Relaxed structures: C2/m CuAl(001) on Pm-3m RuAl(110)

2 cells of CuAl(001) on 4 of RuAl(110), with [010] along [1-10]; the film is strained by +3.7% and −0.1% in the plane and −0.9% along its normal. The learned potential PET-MAD placed the film on the substrate, for up to three pairs of terminations. DFT then relaxed up to 6 Å on each side of the interface, with the rest of the substrate held and the rest of the film rigid, and the same atoms of each slab alone.

The interface (54 Al, 30 Cu and 24 Ru atoms), relaxed in r2SCAN+rVV10:
108
Lattice="0 4.2124 0 -11.9146 0 0 0 0 40.96" pbc="T T F"
Ru -11.911 2.103 6.72
Ru -8.933 2.103 6.72
Ru -5.954 2.103 6.72
Ru -2.975 2.103 6.72
Al -10.422 4.21 6.754
Al -7.444 4.21 6.754
Al -4.465 4.21 6.754
Al -1.486 4.21 6.754
Al -10.423 2.102 8.792
Al -7.445 2.102 8.792
Al -4.466 2.102 8.792
Al -1.487 2.102 8.792
Ru -11.913 4.208 8.826
Ru -8.934 4.208 8.826
Ru -5.955 4.208 8.826
Ru -2.977 4.208 8.826
Ru -11.913 2.105 10.895
Ru -8.934 2.105 10.895
Ru -5.956 2.105 10.895
Ru -2.977 2.105 10.895
Al -10.424 4.211 10.911
Al -7.445 4.211 10.911
Al -4.467 4.211 10.911
Al -1.488 4.211 10.911
Ru -5.956 0.001 13.013
Ru -2.974 0.024 13.006
Al -10.431 2.09 12.992
Al -7.438 2.092 12.99
Al -4.472 2.122 12.99
Al -1.477 2.119 12.991
Ru -11.913 4.211 13.016
Ru -8.934 4.188 13.006
Al -4.464 0.043 15.125
Al -1.484 0.038 15.131
Ru -8.932 2.044 15.066
Ru -11.91 2.103 15.098
Ru -5.952 2.11 15.09
Ru -2.973 2.17 15.066
Al -10.424 4.171 15.132
Al -7.444 4.176 15.125
Al -10.406 1.974 17.087
Al -7.454 1.985 17.084
Al -4.451 2.24 17.082
Al -1.5 2.231 17.088
Ru -5.957 0.009 17.327
Ru -2.975 0.191 17.292
Ru -8.928 4.024 17.292
Ru -0.001 4.205 17.351
Al -4.472 0.656 19.24
Al -10.408 3.557 19.247
Al -1.485 0.673 19.279
Cu -8.928 1.565 19.252
Cu -2.986 2.654 19.255
Al -7.42 3.552 19.271
Cu -6.767 1.246 20.529
Cu -0.806 2.978 20.51
Cu -11.084 1.198 20.553
Cu -5.124 3.021 20.575
Al -8.847 1.087 21.738
Al -2.88 3.135 21.739
Al -4.873 0.986 21.961
Al -10.837 3.233 21.96
Al -0.981 0.988 22.169
Al -6.943 3.24 22.173
Cu -3.029 1.065 23.437
Cu -8.991 3.156 23.437
Cu -10.62 1.084 23.465
Cu -4.66 3.137 23.463
Al -8.258 1.058 24.709
Cu -0.872 1.055 24.738
Cu -6.83 3.162 24.738
Al -2.301 3.164 24.709
Al -5.406 1.057 24.769
Al -11.363 3.163 24.769
Cu -3.063 1.069 26.008
Cu -9.02 3.175 26.008
Cu -10.643 1.045 26.058
Cu -4.686 3.151 26.058
Al -0.812 1.078 27.314
Al -6.77 3.184 27.314
Al -8.782 1.059 27.521
Al -2.825 3.166 27.521
Al -4.832 1.038 27.723
Al -10.79 3.144 27.723
Cu -2.581 1.047 29.029
Cu -6.917 1.069 28.982
Cu -8.538 3.153 29.029
Cu -0.96 3.175 28.982
Al -9.303 1.056 30.328
Cu -4.76 1.058 30.296
Al -0.219 1.061 30.299
Cu -10.717 3.164 30.296
Al -6.176 3.167 30.299
Al -3.346 3.163 30.328
Cu -2.558 1.059 31.5
Cu -8.515 3.165 31.5
Cu -6.917 1.056 31.551
Cu -0.959 3.162 31.551
Al -4.584 1.057 32.889
Al -10.541 3.163 32.889
Al -8.74 1.058 33.222
Al -2.783 3.164 33.222
Al -1.067 1.059 33.311
Al -7.024 3.165 33.311
Cu -10.87 1.057 34.256
Cu -6.478 1.059 34.316
Cu -4.912 3.164 34.256
Cu -0.521 3.165 34.316

The strained slab of C2/m CuAl(001) alone (30 Al and 30 Cu atoms), relaxed in r2SCAN+rVV10:
60
Lattice="0 4.2124 0 -11.9146 0 0 0 0 28.8" pbc="T T F"
Cu -8.956 1.058 6.895
Al -4.364 1.059 6.91
Al -10.322 3.165 6.91
Cu -2.998 3.166 6.895
Al -1.653 1.06 7.078
Al -7.61 3.164 7.077
Cu -11.141 1.06 7.991
Cu -6.73 1.059 8.027
Cu -5.184 3.166 7.989
Cu -0.773 3.166 8.028
Al -8.822 1.069 9.359
Al -2.866 3.173 9.359
Al -4.905 1.066 9.59
Al -10.862 3.171 9.59
Al -0.915 1.067 9.818
Al -6.872 3.175 9.818
Cu -3.016 1.064 11.046
Cu -8.973 3.171 11.046
Cu -10.584 1.065 11.059
Cu -4.627 3.171 11.059
Al -8.234 1.065 12.31
Cu -0.848 1.062 12.339
Cu -6.806 3.169 12.339
Al -2.277 3.171 12.31
Al -5.382 1.064 12.37
Al -11.339 3.17 12.37
Cu -3.039 1.076 13.608
Cu -8.996 3.182 13.608
Cu -10.619 1.052 13.658
Cu -4.661 3.158 13.658
Al -0.788 1.085 14.915
Al -6.746 3.191 14.915
Al -8.758 1.067 15.121
Al -2.8 3.173 15.121
Al -4.808 1.045 15.324
Al -10.765 3.151 15.324
Cu -6.893 1.076 16.582
Cu -2.557 1.054 16.629
Cu -8.514 3.16 16.629
Cu -0.935 3.182 16.582
Al -9.279 1.063 17.928
Cu -4.736 1.065 17.896
Al -0.195 1.068 17.9
Cu -10.693 3.171 17.896
Al -6.152 3.174 17.9
Al -3.322 3.17 17.928
Cu -2.534 1.066 19.101
Cu -8.491 3.172 19.101
Cu -6.892 1.063 19.152
Cu -0.935 3.169 19.152
Al -4.56 1.064 20.489
Al -10.517 3.17 20.489
Al -8.716 1.065 20.823
Al -2.759 3.171 20.823
Al -1.043 1.066 20.911
Al -7 3.172 20.911
Cu -10.845 1.064 21.857
Cu -6.454 1.066 21.916
Cu -4.888 3.171 21.857
Cu -0.497 3.172 21.916

The interface (54 Al, 30 Cu and 24 Ru atoms), relaxed in r2SCAN+rVV10:
108
Lattice="0 4.2124 0 -11.9146 0 0 0 0 40.32" pbc="T T F"
Ru -11.911 2.103 6.61
Ru -8.933 2.103 6.61
Ru -5.954 2.103 6.61
Ru -2.975 2.103 6.61
Al -10.422 4.21 6.644
Al -7.444 4.21 6.644
Al -4.465 4.21 6.644
Al -1.486 4.21 6.644
Al -10.423 2.102 8.682
Al -7.445 2.102 8.682
Al -4.466 2.102 8.682
Al -1.487 2.102 8.682
Ru -11.913 4.208 8.716
Ru -8.934 4.208 8.716
Ru -5.955 4.208 8.716
Ru -2.977 4.208 8.716
Ru -11.913 2.105 10.786
Ru -8.934 2.105 10.786
Ru -5.956 2.105 10.786
Ru -2.977 2.105 10.786
Al -10.424 4.211 10.801
Al -7.445 4.211 10.801
Al -4.467 4.211 10.801
Al -1.488 4.211 10.801
Ru -8.935 0.002 12.894
Ru -5.956 0.007 12.895
Al -10.423 2.103 12.89
Al -7.447 2.111 12.888
Al -4.465 2.109 12.89
Al -1.491 2.101 12.888
Ru -2.978 4.21 12.895
Ru 0.001 4.204 12.895
Al -7.476 0.02 14.998
Al -4.434 0.007 15.001
Ru -8.936 2.116 14.99
Ru -5.956 2.138 14.975
Ru -2.979 2.098 14.992
Ru 0.001 2.076 14.975
Al -10.392 4.206 14.999
Al -1.52 4.194 14.999
Ru -5.953 0.066 17.048
Al -10.429 2.107 17.02
Al -7.471 2.123 17.024
Al -4.471 2.108 17.022
Al -1.514 2.093 17.023
Ru -11.911 4.148 17.048
Ru -8.945 0.016 17.255
Ru -2.987 4.199 17.261
Cu -1.181 0.618 19.042
Cu -7.148 3.614 19.043
Al -10.605 0.249 19.135
Al -4.653 3.967 19.139
Cu -3.112 2.04 19.233
Cu -9.069 2.181 19.231
Al -6.418 1.541 19.745
Al -0.465 2.689 19.753
Al -8.571 0.144 20.718
Al -2.612 4.092 20.712
Cu -0.259 0.864 21.432
Cu -4.584 1.232 21.362
Cu -10.538 2.996 21.362
Cu -6.219 3.361 21.431
Al -6.916 1.146 22.743
Al -0.959 3.073 22.741
Al -9.958 1.04 22.819
Al -4.003 3.199 22.814
Cu -2.505 1.07 22.858
Cu -8.46 3.157 22.858
Cu -0.353 1.049 24.102
Cu -4.687 1.073 24.053
Cu -10.644 3.18 24.053
Cu -6.31 3.156 24.102
Al -2.437 1.083 25.359
Al -8.394 3.189 25.359
Al -10.406 1.064 25.566
Al -4.449 3.17 25.566
Al -6.457 1.042 25.768
Al -0.499 3.149 25.768
Cu -8.541 1.074 27.026
Cu -2.584 3.18 27.026
Cu -4.205 1.051 27.073
Cu -10.163 3.157 27.073
Cu -6.393 1.06 28.345
Al -1.865 1.063 28.315
Al -7.822 3.169 28.315
Cu -0.436 3.166 28.345
Al -10.927 1.062 28.376
Al -4.97 3.168 28.376
Cu -8.581 1.063 29.622
Cu -4.227 1.063 29.635
Cu -10.184 3.169 29.635
Cu -2.623 3.169 29.622
Al -6.338 1.063 30.854
Al -0.38 3.169 30.854
Al -2.343 1.063 31.093
Al -8.3 3.169 31.093
Al -10.34 1.065 31.329
Al -4.383 3.171 31.329
Cu -8.013 1.06 32.681
Cu -0.536 1.059 32.667
Cu -6.493 3.166 32.667
Cu -2.056 3.167 32.681
Al -5.606 1.061 33.625
Al -11.563 3.167 33.625
Cu -10.216 1.063 33.791
Al -2.883 1.061 33.801
Al -8.841 3.167 33.801
Cu -4.258 3.169 33.791

The strained slab of C2/m CuAl(001) alone (30 Al and 30 Cu atoms), relaxed in r2SCAN+rVV10:
60
Lattice="0 4.2124 0 -11.9146 0 0 0 0 28.8" pbc="T T F"
Cu -0.803 1.065 6.936
Cu -6.76 3.172 6.935
Cu -8.258 1.065 6.987
Cu -2.3 3.172 6.987
Al -6.052 1.066 7.744
Al -0.093 3.172 7.742
Al -10.426 1.066 7.967
Al -4.469 3.172 7.966
Al -2.722 1.065 8.306
Al -8.679 3.171 8.306
Cu -0.373 1.063 9.631
Cu -6.33 3.169 9.631
Cu -4.735 1.066 9.694
Cu -10.692 3.172 9.694
Al -9.902 1.068 10.857
Al -7.051 1.061 10.877
Cu -2.518 1.065 10.896
Cu -8.475 3.171 10.896
Al -3.944 3.174 10.857
Al -1.093 3.168 10.877
Cu -4.702 1.077 12.167
Cu -0.367 1.053 12.217
Cu -10.659 3.184 12.167
Cu -6.324 3.16 12.217
Al -2.451 1.087 13.474
Al -8.409 3.193 13.474
Al -10.421 1.068 13.68
Al -4.464 3.174 13.68
Al -6.471 1.046 13.883
Al -0.514 3.153 13.883
Cu -8.556 1.078 15.141
Cu -2.599 3.184 15.141
Cu -4.22 1.055 15.188
Cu -10.177 3.161 15.188
Al -1.879 1.067 16.43
Al -7.836 3.173 16.43
Al -10.941 1.066 16.49
Cu -6.408 1.064 16.459
Al -4.984 3.172 16.49
Cu -0.451 3.17 16.459
Cu -8.595 1.067 17.737
Cu -4.242 1.067 17.749
Cu -10.199 3.173 17.749
Cu -2.638 3.173 17.737
Al -6.352 1.067 18.969
Al -0.395 3.173 18.969
Al -2.358 1.067 19.208
Al -8.315 3.173 19.208
Al -10.355 1.069 19.443
Al -4.398 3.175 19.443
Cu -8.028 1.064 20.796
Cu -0.55 1.063 20.782
Cu -6.508 3.17 20.782
Cu -2.07 3.171 20.796
Al -5.62 1.065 21.74
Al -11.578 3.171 21.74
Cu -10.23 1.067 21.906
Al -2.898 1.065 21.916
Al -8.855 3.171 21.916
Cu -4.273 3.173 21.906

The interface (54 Al, 30 Cu and 24 Ru atoms), relaxed in r2SCAN+rVV10:
108
Lattice="0 4.2124 0 -11.9146 0 0 0 0 40.96" pbc="T T F"
Ru -11.911 2.103 6.805
Ru -8.933 2.103 6.805
Ru -5.954 2.103 6.805
Ru -2.975 2.103 6.805
Al -10.422 4.21 6.839
Al -7.444 4.21 6.839
Al -4.465 4.21 6.839
Al -1.486 4.21 6.839
Al -10.423 2.102 8.877
Al -7.445 2.102 8.877
Al -4.466 2.102 8.877
Al -1.487 2.102 8.877
Ru -11.913 4.208 8.911
Ru -8.934 4.208 8.911
Ru -5.955 4.208 8.911
Ru -2.977 4.208 8.911
Ru -11.913 2.105 10.98
Ru -8.934 2.105 10.98
Ru -5.956 2.105 10.98
Ru -2.977 2.105 10.98
Al -10.424 4.211 10.996
Al -7.445 4.211 10.996
Al -4.467 4.211 10.996
Al -1.488 4.211 10.996
Al -10.441 2.105 13.097
Al -7.457 2.105 13.063
Al -4.459 2.105 13.065
Al -1.472 2.105 13.095
Ru -8.951 4.211 13.091
Ru -5.957 4.211 13.073
Ru -2.961 4.211 13.091
Ru -0.001 4.211 13.111
Ru -5.959 2.105 15.133
Ru -8.938 2.105 15.162
Ru -2.978 2.105 15.16
Ru -0.002 2.105 15.232
Al -10.449 4.211 15.243
Al -7.419 4.211 15.164
Al -4.497 4.211 15.163
Al -1.468 4.211 15.242
Al -7.372 2.105 17.122
Al -4.546 2.105 17.119
Al -10.407 2.105 17.287
Al -1.517 2.105 17.285
Ru -8.853 4.211 17.257
Ru -3.07 4.211 17.256
Ru -5.96 4.211 17.535
Ru -0.004 4.211 17.466
Cu -8.651 2.107 19.129
Cu -3.277 2.106 19.137
Cu -10.03 0.001 19.322
Cu -1.873 0 19.317
Al -7.467 0.001 19.605
Al -4.437 0 19.595
Cu -5.94 2.106 19.606
Al -1.285 2.106 20.521
Cu -11.895 0 20.673
Al -10.549 2.107 20.664
Cu -7.982 2.107 21.481
Cu -3.804 2.107 21.518
Cu -9.675 0.002 21.769
Cu -2.128 4.212 21.798
Al -5.842 2.108 22.824
Al -7.684 4.211 22.967
Al -11.72 0.012 23.07
Al -2.005 2.103 23.201
Al -4.017 4.212 23.223
Al -9.757 2.111 23.373
Cu -5.972 0.015 24.59
Cu -7.593 2.099 24.637
Cu -0.015 2.121 24.59
Cu -1.636 4.205 24.637
Al -11.21 0.004 25.879
Al -8.357 0.003 25.94
Cu -3.824 0.001 25.909
Cu -9.781 2.107 25.909
Al -5.253 2.11 25.879
Al -2.4 2.109 25.94
Cu -6.014 0.015 27.178
Cu -7.637 2.097 27.228
Cu -0.057 2.121 27.178
Cu -1.68 4.203 27.228
Al -3.764 0.024 28.485
Al -9.721 2.13 28.485
Al -11.733 0.005 28.691
Al -5.776 2.111 28.691
Al -1.827 2.09 28.894
Al -7.784 4.196 28.894
Cu -9.869 0.008 30.154
Cu -5.528 0.004 30.159
Cu -11.485 2.11 30.159
Cu -3.912 2.115 30.154
Cu -7.694 0.005 31.434
Al -3.173 0.007 31.394
Al -9.13 2.113 31.394
Cu -1.736 2.111 31.434
Al -0.307 0.006 31.452
Al -6.264 2.112 31.452
Cu -9.883 0.006 32.765
Cu -5.511 0.008 32.796
Cu -11.469 2.114 32.796
Cu -3.926 2.113 32.765
Al -7.698 0.011 34.02
Al -1.741 2.117 34.02
Al -3.459 0.011 34.215
Al -0.001 0.012 34.241
Al -9.416 2.117 34.215
Al -5.958 2.118 34.241

The strained slab of C2/m CuAl(001) alone (30 Al and 30 Cu atoms), relaxed in r2SCAN+rVV10:
60
Lattice="0 4.2124 0 -11.9146 0 0 0 0 28" pbc="T T F"
Cu -9.557 0 6.502
Cu -8.242 2.106 6.499
Cu -3.599 2.106 6.502
Cu -2.285 4.212 6.499
Al -7.292 0 7.473
Al -4.527 0 7.514
Al -10.485 2.106 7.514
Al -1.335 2.106 7.473
Cu -5.919 2.106 7.645
Cu -11.876 4.212 7.645
Cu -9.727 0 8.96
Cu -2.105 0 8.967
Cu -8.062 2.107 8.967
Cu -3.77 2.107 8.96
Al -11.784 0.007 10.198
Al -5.827 2.114 10.198
Al -1.852 2.105 10.345
Al -7.809 4.212 10.345
Al -3.929 0.003 10.563
Al -9.886 2.108 10.563
Cu -5.982 0.015 11.839
Cu -0.025 2.122 11.839
Cu -7.604 2.099 11.886
Cu -1.646 4.205 11.886
Al -11.22 0.004 13.127
Al -5.263 2.111 13.127
Al -8.368 0.004 13.188
Cu -3.834 0.002 13.157
Cu -9.791 2.108 13.157
Al -2.41 2.11 13.188
Cu -6.025 0.015 14.426
Cu -0.067 2.122 14.426
Cu -7.647 2.097 14.476
Cu -1.69 4.204 14.476
Al -3.774 0.025 15.733
Al -9.732 2.131 15.733
Al -11.744 0.006 15.939
Al -5.787 2.112 15.939
Al -1.837 2.09 16.142
Al -7.794 4.197 16.142
Cu -9.879 0.009 17.402
Cu -5.538 0.004 17.407
Cu -11.495 2.111 17.407
Cu -3.922 2.115 17.402
Al -3.183 0.007 18.642
Al -9.14 2.114 18.642
Cu -7.704 0.005 18.682
Al -0.317 0.007 18.7
Al -6.275 2.113 18.7
Cu -1.747 2.112 18.682
Cu -9.893 0.007 20.013
Cu -5.522 0.009 20.044
Cu -11.479 2.115 20.044
Cu -3.936 2.113 20.013
Al -7.709 0.011 21.269
Al -1.751 2.118 21.269
Al -3.469 0.011 21.463
Al -0.011 0.013 21.489
Al -9.427 2.118 21.463
Al -5.968 2.119 21.489
